Relaxed structures from a DFT study of the aqueous cleavage of the Ge-H bond of GeH(GeH3)2-H (a cluster model of germanium) by water (helped by NH3); 3 further explicit waters

They can include metastable forms and fragments. Learned potentials proposed many of the starting structures.

The reactants' complex (3 Ge, 19 H, 1 N and 4 O atoms, singlet), relaxed in B3LYP-D4 in a continuum of water:
27
pbc="F F F"
Ge 1.644 -0.439 2.194
Ge 0.455 1.429 1.178
Ge 1.95 2.632 -0.326
H -0.785 0.932 0.408
O -1.175 -2.019 -0.635
N -1.963 -1.676 1.93
O -0.273 1.155 -3.069
O 1.042 -0.867 -1.755
O -2.616 -0.151 -2.159
H 2.006 -1.493 1.127
H 0.814 -1.131 3.296
H 2.957 0.062 2.832
H -0.04 2.39 2.284
H 1.164 3.499 -1.335
H 2.888 3.56 0.475
H 2.825 1.646 -1.126
H -1.29 -2.957 -0.85
H 0.281 0.499 -2.577
H -1.279 -1.994 2.62
H -2.846 -2.143 2.148
H 1.655 -0.582 -1.061
H -0.109 2.003 -2.629
H -1.454 -1.919 0.338
H 0.294 -1.302 -1.275
H -2.104 -0.677 2.103
H -2.166 -0.843 -1.625
H -1.873 0.385 -2.511

The products' complex (3 Ge, 19 H, 1 N and 4 O atoms, singlet), relaxed in B3LYP-D4 in a continuum of water:
27
pbc="F F F"
Ge 1.413 2.372 1.059
Ge 1.68 0.398 -0.345
Ge 1.495 0.828 -2.741
H -2.826 -2.811 0.542
O -2.033 0.725 -0.031
N 0.103 -2.809 -1.574
O -1.989 1.343 2.65
O -0.268 -0.933 2.794
O 0.267 -0.694 0.101
H 1.364 1.991 2.551
H 0.113 3.112 0.689
H 2.604 3.324 0.828
H 2.965 -0.394 0.003
H 1.611 -0.483 -3.546
H 0.122 1.464 -3.039
H 2.599 1.796 -3.213
H -1.842 1.489 -0.596
H -2.267 -2.341 0.754
H 0.985 -2.985 -2.062
H -0.6 -2.633 -2.296
H -0.161 -3.683 -1.114
H -1.415 2.117 2.756
H -2.043 1.206 1.671
H -0.027 -0.926 1.838
H -0.865 -0.159 2.875
H -1.197 0.187 -0.039
H 0.212 -1.503 -0.513
